Relaxed structures: Fd-3m Ge(111) on P21/m V2O5(001)

3 cells of Ge(111) on 2 of V2O5(001), with [11-2] along [010]; the film is strained by +4.1% and +2.4% in the plane and −1.5% along its normal. The learned potential PET-MAD placed the film on the substrate, for up to three pairs of terminations. DFT then relaxed up to 6 Å on each side of the interface, with the rest of the substrate held and the rest of the film rigid, and the same atoms of each slab alone.

The strained slab of Fd-3m Ge(111) alone (Ge42H3), relaxed in r2SCAN+rVV10:
45
Lattice="-7.0981 0 0 -3.549 -6.2482 0 0 0 35.84" pbc="T T F"
Ge -5.999 -5.033 6.876
Ge -5.998 -0.866 7.745
Ge -2.448 -2.95 7.752
Ge -8.239 -5.031 8.092
Ge -4.893 -3.057 8.085
Ge -1.343 -0.755 8.087
Ge -8.383 -5.029 10.591
Ge -4.83 -2.941 10.588
Ge -1.283 -0.867 10.591
Ge -3.656 -5.028 11.361
Ge -7.212 -2.941 11.363
Ge -3.664 -0.868 11.364
Ge -3.67 -5.031 13.829
Ge -7.219 -2.948 13.829
Ge -3.67 -0.865 13.829
Ge -6.044 -5.031 14.594
Ge -2.495 -2.948 14.594
Ge -6.044 -0.866 14.594
Ge -6.036 -5.031 17.047
Ge -2.487 -2.948 17.047
Ge -6.036 -0.865 17.047
Ge -8.41 -5.031 17.812
Ge -4.861 -2.948 17.812
Ge -1.312 -0.866 17.812
Ge -8.402 -5.031 20.264
Ge -4.853 -2.948 20.264
Ge -1.304 -0.865 20.264
Ge -3.678 -5.031 21.029
Ge -7.227 -2.948 21.029
Ge -3.678 -0.866 21.029
Ge -3.688 -5.033 23.482
Ge -7.237 -2.95 23.482
Ge -3.688 -0.868 23.482
Ge -6.064 -5.033 24.253
Ge -2.515 -2.951 24.253
Ge -6.064 -0.868 24.253
Ge -6.075 -5.034 26.704
Ge -2.526 -2.952 26.704
Ge -6.075 -0.869 26.704
Ge -8.451 -5.034 27.431
Ge -4.902 -2.952 27.431
Ge -1.353 -0.869 27.431
H -8.459 -5.037 28.975
H -4.91 -2.954 28.975
H -1.361 -0.872 28.975
